Relaxed structures from a DFT study of a regular Al-O bond near the interface of amorphous Al2O3 on bixbyite In2O3(001)

They can include metastable forms and reference structures, such as a clean host or a free molecule. Learned potentials proposed many of the starting structures, and made any amorphous part.

A reaction's end (Al44H2In48O139), relaxed in r2SCAN:
233
Lattice="10.1571 0 0 0 10.1571 0 0 0 26.5713" pbc="T T T"
O 6.508 4.036 0.096
O 1.957 4.512 0.222
O 3.88 9.459 0.342
In 2.673 7.752 0.926
In 0.09 4.961 1.033
In 0.207 9.812 1.048
In 7.877 2.693 1.101
In 7.595 7.744 1.125
In 5.285 0.568 1.24
In 2.704 2.797 1.204
In 5.331 5.428 1.222
O 9.315 1.235 2.074
O 1.197 6.431 2.119
O 6.311 9.095 2.12
O 4.202 4.031 2.209
O 4.004 6.789 2.32
O 1.722 9.16 2.394
O 3.661 1.345 2.529
O 8.748 4.138 2.456
O 6.782 6.33 2.501
O 9.072 8.651 2.451
O 6.505 1.743 2.611
O 1.376 3.637 2.655
In 7.832 0.124 3.303
In 2.655 5.247 3.293
In 0.489 7.764 3.629
In 5.518 7.76 3.647
In 4.921 2.685 3.743
In 9.981 2.679 3.653
In 2.664 0.161 3.966
In 7.801 5.232 4.031
O 4.011 8.736 4.736
O 8.749 1.28 4.847
O 1.356 1.717 4.81
O 6.45 3.691 4.806
O 9.113 6.817 4.781
O 6.796 9.2 4.834
O 3.665 4.154 4.887
O 1.741 6.368 4.862
O 9.22 4.043 5.236
O 6.33 6.451 5.216
O 1.258 9.122 5.191
O 4.103 1.347 5.259
In 0.166 0.515 6.2
In 2.695 2.721 6.202
In 7.79 2.712 6.205
In 5.232 4.915 6.217
In 0.169 5.599 6.198
In 2.684 7.795 6.194
In 7.765 7.793 6.185
In 5.239 9.981 6.182
O 9.194 9.139 7.145
O 6.348 1.381 7.154
O 1.283 4.069 7.187
O 4.117 6.462 7.18
O 6.817 4.147 7.537
O 8.749 6.383 7.534
O 3.656 9.227 7.523
O 1.731 1.303 7.561
O 9.131 1.752 7.622
O 1.355 6.834 7.624
O 6.426 8.769 7.603
O 4.038 3.685 7.651
In 7.766 0.19 8.371
In 2.702 5.269 8.411
In 0.516 2.732 8.742
In 5.592 2.731 8.748
In 4.882 7.821 8.731
In 9.973 7.815 8.725
In 2.701 0.198 9.083
In 7.793 5.271 9.071
O 9.143 3.704 9.849
O 6.44 6.853 9.819
O 1.352 8.788 9.847
O 6.813 1.312 9.913
O 4.032 1.777 9.909
O 8.745 9.245 9.899
O 1.737 4.17 9.967
O 3.654 6.414 9.95
O 1.277 1.409 10.332
O 6.386 4.094 10.284
O 9.231 6.471 10.312
O 4.117 9.186 10.296
In 7.812 2.744 11.248
In 7.764 7.824 11.239
In 5.212 0.579 11.296
In 2.703 2.736 11.33
In 0.179 4.929 11.292
In 5.267 5.634 11.259
In 2.702 7.854 11.277
In 0.14 10.039 11.261
O 4.159 4.087 12.18
O 6.314 9.178 12.193
O 9.204 1.413 12.344
O 1.273 6.472 12.378
O 6.443 1.851 12.6
O 8.779 4.161 12.609
O 6.829 6.403 12.587
O 9.107 8.817 12.598
O 1.718 9.252 12.585
O 1.39 3.711 12.741
O 4.052 6.913 12.679
O 3.642 1.355 12.818
In 7.7 0.173 13.41
In 2.764 5.323 13.438
In 4.947 2.779 13.831
In 0.424 7.838 13.774
In 5.58 7.822 13.811
In 10.011 2.778 13.883
In 7.917 5.34 14.13
In 2.541 0.149 14.24
O 3.849 4.27 14.844
O 8.983 7.002 14.827
O 7.028 8.946 14.854
O 4.18 9.113 14.938
O 5.843 1.252 15.138
O 1.08 1.543 15.076
O 6.737 3.577 15.055
O 8.697 1.156 15.161
O 6.16 6.133 15.247
O 9.329 4.164 15.328
O 1.061 9.11 15.293
O 2.278 6.347 15.387
Al 7.276 2.012 15.767
Al 8.095 8.095 15.922
Al 4.777 0.226 16.043
Al 10.149 0.249 16.043
O 3.359 1.247 16.226
H 5.455 6.985 16.241
H 4.298 8.026 16.23
Al 6.073 4.697 16.262
O 1.598 3.905 16.411
Al 3.1 4.912 16.355
Al 1.913 2.135 16.72
Al 0.016 4.726 16.745
Al 1.692 7.093 16.897
O 4.788 7.433 16.853
O 9.194 9.117 16.879
O 4.665 4.093 17.151
O 0.053 6.459 17.209
O 7.499 4.837 17.393
O 7.263 7.605 17.37
O 0.639 1.102 17.518
O 7.295 2.035 17.533
O 5.538 9.918 17.526
O 2.756 5.953 17.842
O 1.446 8.444 18.04
O 9.764 3.902 18.344
Al 9.794 8.159 18.341
Al 7.995 3.423 18.428
Al 7.611 6.291 18.416
Al 5.746 8.229 18.407
O 2.44 2.795 18.476
Al 4.166 3.194 18.589
Al 6.477 0.76 18.695
O 4.105 8.053 19.196
Al 0.714 0.714 19.259
O 6.119 6.499 19.275
O 4.977 1.779 19.382
Al 1.096 3.578 19.406
Al 2.516 8.694 19.443
Al 3.448 6.265 19.491
O 8.896 6.933 19.484
O 6.784 9.325 19.511
O 9.703 9.536 19.583
O 6.897 3.857 19.706
O 4.261 4.537 19.706
O 2.39 0.26 19.784
O 7.659 1.388 20.012
O 0.268 2.18 20.186
O 2.042 7.253 20.331
O 1.863 4.755 20.456
Al 5.921 5.265 20.562
Al 8.169 9.799 20.62
Al 3.908 0.98 20.778
Al 6.471 2.519 20.909
O 4.288 6.245 21.246
Al 8.551 6.768 21.27
O 3.091 2.436 21.549
Al 3.656 4.21 21.467
Al 9.274 2.243 21.606
O 5.524 1.177 21.734
O 7.28 5.657 21.692
Al 1.626 6.137 21.688
O 5.438 3.907 21.791
O 7.86 8.355 21.79
O 3.689 9.483 21.781
O 9.135 0.504 22.003
O 10.018 6.09 22.038
O 7.753 2.928 22.083
Al 3.978 7.717 22.198
O 0.151 3.36 22.559
O 1.456 0.94 22.939
Al 1.831 2.813 22.855
O 2.555 4.629 22.852
O 2.392 7.323 22.878
Al 6.903 4.214 23.063
Al 2.904 10.141 23.212
Al 6.926 8.281 23.342
Al 10.129 0.042 23.385
Al 9.918 4.927 23.428
Al 5.713 1.163 23.478
O 5.202 7.745 23.494
O 0.096 8.541 23.942
O 6.887 10.005 23.985
O 4.091 0.903 24.124
O 6.095 5.386 24.14
O 6.151 2.711 24.154
O 8.388 4.638 24.166
O 7.935 7.346 24.421
O 1.687 3.065 24.633
O 0.834 5.836 24.567
Al 1.745 7.688 24.55
O 2.472 9.341 24.669
O 9.482 1.025 24.777
Al 4.819 6.361 24.881
Al 2.343 4.815 25.077
Al 7.458 5.765 25.258
Al 7.914 0.336 25.373
O 4.129 4.585 25.361
O 3.134 6.813 25.439
Al 9.431 7.744 25.38
Al 0.464 2.206 25.58
Al 5.281 3.259 25.576
Al 3.224 0.459 25.753
O 6.018 6.734 26.272
O 0.861 8.047 26.315
O 8.598 9.126 26.295
O 4.227 1.997 26.427
O 1.587 1.138 26.546
O 6.941 1.172 26.513
O 9.592 3.209 26.539
O 8.778 6.32 26.529

A reaction's end (Al44H2In48O139), relaxed in r2SCAN:
233
Lattice="10.1571 0 0 0 10.1571 0 0 0 26.5713" pbc="T T T"
O 6.476 4.027 0.106
O 1.954 4.49 0.252
O 3.875 9.473 0.338
In 2.679 7.762 0.931
In 0.082 4.961 1.046
In 0.204 9.815 1.041
In 7.87 2.693 1.097
In 7.59 7.753 1.122
In 5.286 0.574 1.233
In 2.697 2.778 1.223
In 5.339 5.435 1.244
O 9.317 1.238 2.077
O 1.2 6.432 2.12
O 6.309 9.1 2.122
O 4.198 4.033 2.212
O 4.008 6.796 2.334
O 9.073 8.655 2.448
O 1.722 9.17 2.395
O 3.668 1.343 2.535
O 8.744 4.136 2.459
O 6.791 6.338 2.509
O 6.507 1.746 2.61
O 1.377 3.635 2.674
In 7.837 0.13 3.302
In 2.658 5.25 3.297
In 0.496 7.771 3.627
In 4.931 2.692 3.744
In 9.981 2.678 3.66
In 5.526 7.767 3.655
In 2.671 0.163 3.973
In 7.811 5.238 4.038
O 4.021 8.746 4.745
O 1.365 1.719 4.817
O 6.462 3.694 4.81
O 9.126 6.824 4.783
O 6.808 9.207 4.836
O 8.755 1.283 4.855
O 3.678 4.161 4.89
O 1.751 6.377 4.866
O 9.23 4.05 5.242
O 6.345 6.458 5.222
O 1.266 9.125 5.196
O 4.117 1.355 5.261
In 0.179 0.52 6.209
In 2.708 2.729 6.201
In 7.803 2.72 6.215
In 5.246 4.92 6.219
In 0.183 5.607 6.202
In 2.696 7.803 6.201
In 7.784 7.804 6.185
In 5.256 9.994 6.185
O 6.362 1.39 7.172
O 1.301 4.078 7.186
O 4.134 6.471 7.176
O 9.211 9.146 7.16
O 6.831 4.159 7.54
O 8.768 6.396 7.535
O 3.678 9.236 7.534
O 1.753 1.311 7.565
O 9.147 1.754 7.632
O 1.37 6.842 7.635
O 6.448 8.783 7.598
O 4.054 3.688 7.656
In 7.781 0.194 8.386
In 2.724 5.278 8.409
In 0.542 2.738 8.74
In 4.912 7.834 8.726
In 9.989 7.824 8.74
In 5.607 2.738 8.759
In 2.744 0.224 9.091
In 7.802 5.299 9.07
O 9.164 3.726 9.822
O 6.468 6.892 9.828
O 1.382 8.816 9.843
O 6.827 1.307 9.939
O 4.067 1.785 9.937
O 3.687 6.431 9.935
O 8.758 9.25 9.921
O 1.766 4.171 9.964
O 1.315 1.423 10.337
O 6.405 4.113 10.276
O 9.233 6.489 10.324
O 4.173 9.213 10.313
In 7.835 2.76 11.221
In 2.734 2.748 11.343
In 0.203 4.937 11.262
In 5.285 5.658 11.251
In 7.783 7.844 11.293
In 2.75 7.88 11.25
In 0.167 10.053 11.252
In 5.241 0.6 11.365
O 4.175 4.111 12.17
O 9.248 1.442 12.296
O 1.321 6.499 12.253
O 6.354 9.206 12.331
O 6.48 1.921 12.63
O 8.836 4.137 12.577
O 6.819 6.401 12.575
O 9.143 8.873 12.639
O 1.755 9.271 12.592
O 4.08 6.957 12.677
O 1.414 3.722 12.757
O 3.69 1.412 12.861
In 7.762 0.266 13.406
In 2.762 5.369 13.374
In 0.528 7.829 13.727
In 10.054 2.745 13.879
In 4.98 2.882 13.89
In 5.583 7.777 13.916
In 7.942 5.254 14.071
In 2.626 0.114 14.232
O 9.12 6.911 14.632
O 3.965 4.528 14.809
O 4.303 9.175 14.881
O 1.089 1.407 15.023
O 7.177 8.983 14.987
O 8.673 1.238 15.122
O 6.595 3.793 15.122
O 5.897 1.312 15.194
O 2.116 6.324 15.262
O 6.693 6.439 15.273
O 9.229 4.004 15.377
O 1.243 8.938 15.408
H 6.869 9.539 15.724
Al 7.296 2.236 15.761
Al 8.144 7.714 15.893
Al 0.019 0.178 16.006
Al 4.777 0.259 16.053
O 3.358 1.25 16.24
O 1.571 3.861 16.307
Al 3.021 4.944 16.288
Al 5.936 5.163 16.381
Al 1.892 2.108 16.719
Al 10.149 4.709 16.697
Al 1.529 7.297 16.671
O 9.212 9.028 16.67
O 4.575 4.104 17.098
O 10.106 6.458 17.076
O 5.154 6.762 17.058
O 7.443 4.899 17.448
H 4.232 6.682 17.355
O 5.662 9.797 17.412
O 0.613 1.068 17.476
O 7.292 2.051 17.529
O 7.557 7.648 17.585
O 2.672 6.071 17.703
O 1.29 8.426 18.069
O 9.738 3.905 18.304
Al 9.598 8.153 18.277
O 2.396 2.799 18.43
Al 7.947 3.453 18.404
Al 5.79 8.097 18.437
Al 4.139 3.19 18.52
Al 7.691 6.238 18.574
Al 6.454 0.735 18.664
O 4.053 7.97 19.052
Al 0.651 0.655 19.217
O 4.923 1.732 19.293
Al 1.05 3.56 19.366
Al 2.477 8.649 19.365
Al 3.235 6.156 19.472
O 6.261 6.575 19.479
O 9.545 9.554 19.495
O 9.013 6.846 19.585
O 6.665 9.333 19.559
O 2.344 0.217 19.745
O 6.9 3.868 19.736
O 4.246 4.527 19.661
O 7.614 1.376 20.017
O 0.237 2.152 20.141
O 1.842 4.843 20.288
O 2.041 7.289 20.382
Al 5.91 5.283 20.62
Al 8.094 9.781 20.621
Al 3.872 0.959 20.726
Al 6.46 2.518 20.91
O 4.245 6.204 21.237
Al 8.557 6.736 21.328
Al 3.664 4.194 21.43
O 3.054 2.435 21.485
Al 9.238 2.211 21.562
O 5.476 1.193 21.707
Al 1.616 6.124 21.704
O 5.419 3.897 21.793
O 7.292 5.611 21.773
O 7.836 8.331 21.798
O 3.681 9.47 21.764
O 9.126 0.473 21.978
O 7.729 2.883 22.106
O 10.026 6.066 22.094
Al 3.947 7.694 22.169
O 0.118 3.335 22.507
O 2.473 4.622 22.721
Al 1.8 2.806 22.807
O 1.45 0.933 22.93
O 2.39 7.302 22.907
Al 6.918 4.196 23.083
Al 2.899 10.129 23.196
Al 6.9 8.264 23.342
Al 10.118 0.035 23.368
Al 9.934 4.883 23.45
Al 5.692 1.166 23.452
O 5.181 7.711 23.476
O 0.092 8.539 23.944
O 6.86 9.998 23.972
O 4.072 0.913 24.107
O 6.143 2.697 24.157
O 8.402 4.612 24.198
O 6.098 5.357 24.172
O 7.921 7.342 24.426
O 1.638 3.101 24.593
O 0.837 5.823 24.596
Al 1.745 7.689 24.565
O 2.474 9.34 24.664
O 9.467 1.026 24.759
Al 4.807 6.349 24.873
Al 2.308 4.816 25.127
O 4.086 4.572 25.287
Al 7.461 5.76 25.266
Al 7.897 0.337 25.355
Al 9.423 7.749 25.378
O 3.131 6.816 25.479
Al 0.448 2.21 25.563
Al 5.258 3.27 25.558
Al 3.22 0.465 25.739
O 6.005 6.729 26.277
O 0.854 8.056 26.32
O 8.587 9.131 26.286
O 4.215 2.004 26.42
O 1.581 1.148 26.526
O 6.942 1.166 26.514
O 9.589 3.207 26.544
O 8.775 6.323 26.536

A reaction's end (Al44H2In48O139), relaxed in HSE06:
233
Lattice="10.1571 0 0 0 10.1571 0 0 0 26.5713" pbc="T T T"
O 6.455 3.992 0.153
O 1.941 4.481 0.223
O 3.87 9.474 0.36
In 2.677 7.761 0.935
In 0.089 4.949 1.045
In 7.869 2.685 1.111
In 7.607 7.747 1.138
In 0.208 9.818 1.066
In 5.285 0.567 1.246
In 2.708 2.794 1.222
In 5.345 5.429 1.248
O 9.311 1.233 2.09
O 1.195 6.422 2.125
O 6.316 9.09 2.124
O 4.191 4.041 2.226
O 4.007 6.789 2.323
O 1.716 9.159 2.405
O 3.663 1.346 2.541
O 8.747 4.133 2.464
O 6.79 6.337 2.511
O 9.075 8.657 2.465
O 6.497 1.73 2.622
O 1.377 3.633 2.668
In 7.83 0.127 3.313
In 2.652 5.246 3.301
In 0.492 7.76 3.633
In 4.92 2.688 3.75
In 9.983 2.678 3.661
In 5.522 7.766 3.653
In 2.667 0.162 3.975
In 7.804 5.232 4.039
O 4.016 8.739 4.74
O 1.358 1.714 4.819
O 6.45 3.695 4.809
O 9.117 6.814 4.788
O 6.797 9.199 4.839
O 8.753 1.285 4.852
O 3.668 4.152 4.896
O 1.741 6.37 4.864
O 9.218 4.046 5.24
O 6.334 6.452 5.218
O 1.264 9.123 5.192
O 4.106 1.348 5.263
In 0.169 0.516 6.202
In 2.698 2.722 6.207
In 7.791 2.714 6.207
In 5.233 4.918 6.219
In 0.171 5.6 6.202
In 2.687 7.796 6.195
In 7.767 7.795 6.188
In 5.242 9.984 6.186
O 9.194 9.142 7.144
O 6.354 1.383 7.156
O 1.288 4.072 7.189
O 4.116 6.462 7.182
O 6.817 4.148 7.538
O 8.752 6.387 7.536
O 3.661 9.227 7.523
O 1.732 1.308 7.564
O 9.135 1.752 7.619
O 1.354 6.833 7.62
O 6.427 8.775 7.601
O 4.043 3.691 7.654
In 7.769 0.195 8.368
In 2.704 5.274 8.41
In 0.516 2.737 8.741
In 5.595 2.736 8.747
In 4.883 7.824 8.728
In 9.976 7.818 8.722
In 2.703 0.202 9.082
In 7.795 5.274 9.069
O 9.145 3.709 9.848
O 6.439 6.853 9.816
O 1.354 8.794 9.84
O 6.815 1.323 9.906
O 4.036 1.778 9.909
O 3.657 6.423 9.946
O 8.749 9.248 9.888
O 1.734 4.176 9.962
O 1.282 1.415 10.325
O 6.389 4.101 10.279
O 9.232 6.474 10.306
O 4.116 9.192 10.289
In 7.81 2.752 11.247
In 7.762 7.829 11.228
In 0.143 10.047 11.249
In 5.215 0.585 11.288
In 2.705 2.745 11.324
In 0.181 4.936 11.288
In 5.267 5.637 11.254
In 2.706 7.861 11.273
O 4.157 4.096 12.176
O 6.32 9.188 12.182
O 9.201 1.42 12.338
O 1.278 6.477 12.386
O 6.442 1.851 12.592
O 8.78 4.17 12.602
O 6.826 6.412 12.578
O 9.105 8.828 12.573
O 1.72 9.259 12.565
O 1.39 3.721 12.728
O 4.054 6.915 12.673
O 3.64 1.364 12.812
In 7.705 0.175 13.4
In 2.77 5.329 13.439
In 0.409 7.854 13.75
In 4.944 2.774 13.825
In 5.585 7.828 13.797
In 10.016 2.786 13.868
In 7.916 5.342 14.124
In 2.539 0.152 14.23
O 3.847 4.26 14.834
O 8.984 7.002 14.806
O 7.037 8.94 14.833
O 4.184 9.115 14.923
O 5.833 1.257 15.139
O 1.071 1.554 15.064
O 6.736 3.573 15.052
O 8.685 1.153 15.154
O 6.17 6.128 15.242
O 1.04 9.137 15.241
O 9.328 4.16 15.312
O 2.288 6.329 15.406
Al 7.269 2.009 15.767
Al 8.097 8.087 15.908
Al 4.772 0.222 16.037
Al 10.144 0.251 16.025
O 3.345 1.23 16.202
H 5.459 6.987 16.241
H 4.308 8.024 16.22
Al 6.072 4.692 16.256
O 1.595 3.893 16.413
Al 3.102 4.892 16.352
Al 1.909 2.123 16.708
Al 0.009 4.705 16.736
O 4.794 7.436 16.843
Al 1.693 7.04 16.925
O 9.203 9.105 16.86
O 4.665 4.081 17.145
O 0.046 6.432 17.203
O 7.493 4.835 17.395
O 7.269 7.606 17.364
O 0.645 1.086 17.506
O 7.291 2.032 17.534
O 5.531 9.921 17.525
O 2.766 5.924 17.854
O 1.443 8.412 18.038
O 9.758 3.886 18.334
Al 9.787 8.161 18.329
Al 7.988 3.421 18.425
Al 7.613 6.292 18.411
Al 5.747 8.229 18.404
O 2.442 2.781 18.468
Al 4.165 3.191 18.589
Al 6.47 0.761 18.698
Al 0.718 0.709 19.249
O 4.105 8.04 19.189
O 6.127 6.498 19.275
O 4.972 1.775 19.385
Al 1.097 3.569 19.393
Al 2.517 8.679 19.439
Al 3.448 6.252 19.501
O 8.897 6.936 19.478
O 6.784 9.327 19.504
O 9.7 9.537 19.568
O 6.901 3.85 19.711
O 4.271 4.53 19.706
O 2.388 0.244 19.781
O 7.654 1.383 20.02
O 0.266 2.173 20.175
O 2.058 7.248 20.345
O 1.867 4.754 20.431
Al 5.926 5.261 20.562
Al 8.173 9.795 20.612
Al 3.903 0.977 20.782
Al 6.466 2.518 20.915
O 4.289 6.237 21.245
Al 8.555 6.766 21.265
O 3.086 2.432 21.546
Al 3.657 4.202 21.456
Al 9.264 2.235 21.593
O 5.514 1.183 21.74
O 7.286 5.654 21.689
Al 1.641 6.119 21.694
O 5.439 3.909 21.794
O 7.861 8.354 21.785
O 3.688 9.483 21.789
O 9.145 0.498 21.998
O 10.026 6.089 22.032
O 7.747 2.919 22.092
Al 3.975 7.712 22.197
O 0.14 3.358 22.541
Al 1.818 2.815 22.842
O 2.535 4.625 22.82
O 1.46 0.941 22.947
O 2.401 7.313 22.889
Al 6.907 4.216 23.068
Al 2.909 10.146 23.22
Al 6.922 8.294 23.336
Al 10.133 0.048 23.389
Al 9.931 4.927 23.419
Al 5.709 1.174 23.483
O 5.207 7.739 23.486
O 0.108 8.55 23.954
O 6.885 10.014 23.987
O 4.091 0.907 24.134
O 6.147 2.717 24.168
O 8.397 4.662 24.16
O 6.106 5.388 24.152
O 7.94 7.383 24.424
O 1.661 3.075 24.619
O 0.848 5.833 24.564
Al 1.756 7.688 24.559
O 2.482 9.343 24.674
O 9.478 1.028 24.779
Al 4.818 6.349 24.891
Al 2.327 4.804 25.087
Al 7.473 5.81 25.235
O 4.113 4.583 25.329
Al 7.913 0.337 25.378
Al 9.441 7.768 25.391
O 3.142 6.821 25.467
Al 0.457 2.213 25.586
Al 5.264 3.261 25.584
Al 3.219 0.464 25.761
O 6.025 6.714 26.28
O 0.869 8.058 26.327
O 8.606 9.137 26.312
O 4.212 1.997 26.436
O 6.943 1.158 26.527
O 8.782 6.336 26.527
O 1.578 1.145 26.552
O 9.578 3.205 26.551

A reaction's end (Al44H2In48O139), relaxed in HSE06:
233
Lattice="10.1571 0 0 0 10.1571 0 0 0 26.5713" pbc="T T T"
O 6.433 3.99 0.154
O 1.937 4.462 0.249
O 3.866 9.487 0.354
In 2.682 7.77 0.938
In 7.862 2.686 1.105
In 0.081 4.949 1.056
In 7.602 7.755 1.134
In 0.205 9.82 1.058
In 5.286 0.572 1.237
In 2.704 2.778 1.236
In 5.35 5.436 1.262
O 9.314 1.236 2.09
O 1.198 6.422 2.126
O 6.314 9.096 2.126
O 4.19 4.043 2.227
O 4.01 6.796 2.335
O 1.718 9.167 2.404
O 3.67 1.345 2.545
O 8.745 4.132 2.466
O 6.797 6.343 2.516
O 9.076 8.66 2.461
O 6.5 1.734 2.619
O 1.38 3.631 2.683
In 7.835 0.133 3.31
In 2.656 5.248 3.303
In 0.499 7.766 3.63
In 4.93 2.694 3.749
In 9.984 2.677 3.666
In 5.53 7.771 3.659
In 2.675 0.163 3.979
In 7.814 5.237 4.043
O 4.027 8.748 4.749
O 1.367 1.714 4.824
O 6.462 3.697 4.812
O 9.129 6.821 4.788
O 6.809 9.206 4.839
O 8.76 1.287 4.857
O 3.68 4.158 4.898
O 1.751 6.378 4.867
O 9.229 4.052 5.244
O 6.349 6.459 5.222
O 1.273 9.125 5.197
O 4.121 1.355 5.265
In 0.183 0.52 6.209
In 2.712 2.728 6.205
In 7.805 2.721 6.215
In 5.247 4.922 6.219
In 0.185 5.607 6.204
In 2.699 7.803 6.201
In 7.787 7.805 6.186
In 5.259 9.996 6.187
O 6.369 1.391 7.172
O 1.306 4.08 7.187
O 4.133 6.471 7.177
O 9.211 9.149 7.158
O 6.832 4.158 7.538
O 8.772 6.4 7.535
O 3.683 9.234 7.535
O 1.755 1.314 7.567
O 9.152 1.753 7.627
O 1.371 6.841 7.63
O 6.449 8.787 7.596
O 4.058 3.694 7.656
In 7.785 0.197 8.382
In 2.726 5.28 8.407
In 0.543 2.74 8.738
In 4.913 7.836 8.724
In 9.993 7.825 8.735
In 5.61 2.741 8.755
In 2.744 0.224 9.089
In 7.805 5.299 9.065
O 9.166 3.728 9.821
O 6.468 6.889 9.822
O 1.384 8.816 9.842
O 6.83 1.317 9.931
O 4.071 1.783 9.932
O 3.69 6.437 9.93
O 8.764 9.25 9.91
O 1.763 4.175 9.958
O 1.32 1.424 10.329
O 6.409 4.118 10.268
O 9.236 6.489 10.315
O 4.17 9.215 10.311
In 7.833 2.767 11.218
In 5.286 5.659 11.245
In 2.752 7.88 11.25
In 0.172 10.056 11.242
In 2.736 2.753 11.334
In 0.203 4.938 11.259
In 7.786 7.845 11.278
In 5.244 0.603 11.354
O 4.174 4.117 12.159
O 9.248 1.446 12.285
O 1.323 6.497 12.262
O 6.365 9.216 12.315
O 6.479 1.917 12.621
O 8.831 4.144 12.572
O 6.818 6.411 12.562
O 9.146 8.878 12.617
O 1.754 9.27 12.585
O 1.407 3.721 12.74
O 4.08 6.951 12.673
O 3.69 1.413 12.848
In 7.771 0.27 13.388
In 2.763 5.364 13.372
In 0.516 7.838 13.713
In 10.052 2.746 13.869
In 4.977 2.873 13.88
In 5.589 7.786 13.893
In 7.942 5.26 14.068
In 2.626 0.114 14.223
O 9.114 6.917 14.621
O 3.926 4.474 14.797
O 4.312 9.184 14.857
O 1.079 1.401 15.01
O 7.182 8.986 14.971
O 8.66 1.244 15.105
O 6.595 3.798 15.117
O 5.884 1.322 15.197
O 2.132 6.309 15.27
O 6.681 6.44 15.258
O 9.238 4.012 15.357
O 1.241 8.934 15.384
H 6.87 9.547 15.696
Al 7.287 2.237 15.757
Al 8.143 7.716 15.884
Al 0.033 0.166 15.999
Al 4.773 0.255 16.046
O 3.345 1.232 16.22
O 1.565 3.851 16.317
Al 3.018 4.93 16.286
Al 5.945 5.165 16.384
Al 1.893 2.1 16.714
Al 10.144 4.698 16.694
Al 1.531 7.268 16.677
O 9.217 9.023 16.661
O 4.576 4.105 17.093
O 10.106 6.445 17.068
O 5.162 6.75 17.069
O 7.447 4.899 17.448
H 4.244 6.661 17.364
O 5.65 9.8 17.413
O 0.623 1.055 17.469
O 7.289 2.053 17.527
O 7.56 7.648 17.576
O 2.679 6.062 17.703
O 1.291 8.41 18.062
O 9.734 3.897 18.3
Al 9.598 8.154 18.269
O 2.401 2.79 18.426
Al 7.943 3.45 18.404
Al 5.788 8.094 18.436
Al 4.141 3.193 18.519
Al 7.692 6.242 18.569
Al 6.447 0.737 18.664
O 4.053 7.961 19.05
Al 0.656 0.652 19.213
O 4.921 1.734 19.296
Al 1.054 3.554 19.357
Al 2.478 8.64 19.36
Al 3.236 6.151 19.474
O 6.268 6.575 19.481
O 6.671 9.334 19.548
O 9.548 9.554 19.486
O 9.01 6.851 19.579
O 2.344 0.205 19.744
O 6.902 3.865 19.736
O 4.25 4.527 19.659
O 7.61 1.374 20.02
O 0.235 2.148 20.132
O 1.846 4.841 20.273
O 2.048 7.285 20.384
Al 5.912 5.282 20.619
Al 8.098 9.78 20.612
Al 3.868 0.961 20.73
Al 6.454 2.52 20.912
O 4.24 6.201 21.234
Al 8.556 6.736 21.323
Al 3.66 4.193 21.421
O 3.049 2.434 21.483
Al 9.23 2.207 21.554
O 5.468 1.2 21.711
Al 1.623 6.118 21.703
O 5.417 3.9 21.792
O 7.293 5.611 21.771
O 7.835 8.333 21.794
O 3.679 9.471 21.771
O 9.133 0.471 21.974
O 7.723 2.879 22.109
O 10.03 6.068 22.085
Al 3.944 7.691 22.17
O 0.11 3.335 22.493
O 2.462 4.617 22.703
Al 1.789 2.808 22.798
O 1.452 0.936 22.937
O 2.394 7.297 22.912
Al 6.922 4.2 23.085
Al 2.903 10.134 23.203
Al 6.897 8.278 23.337
Al 10.12 0.043 23.373
Al 9.946 4.886 23.441
Al 5.688 1.177 23.456
O 5.185 7.706 23.471
O 0.101 8.549 23.955
O 6.857 10.008 23.974
O 4.072 0.917 24.116
O 6.138 2.705 24.166
O 8.41 4.636 24.191
O 6.106 5.358 24.184
O 7.926 7.375 24.428
O 1.614 3.109 24.582
O 0.851 5.824 24.59
Al 1.754 7.689 24.571
O 2.482 9.342 24.668
O 9.463 1.029 24.762
Al 4.808 6.342 24.884
Al 2.298 4.806 25.131
Al 7.475 5.799 25.246
O 4.075 4.575 25.27
Al 7.896 0.338 25.36
Al 9.431 7.772 25.388
O 3.139 6.824 25.499
Al 0.442 2.216 25.57
Al 5.246 3.273 25.565
Al 3.215 0.47 25.747
O 6.013 6.713 26.285
O 0.86 8.067 26.331
O 8.594 9.141 26.302
O 4.203 2.005 26.427
O 1.572 1.154 26.533
O 6.943 1.155 26.526
O 8.778 6.338 26.534
O 9.575 3.204 26.555
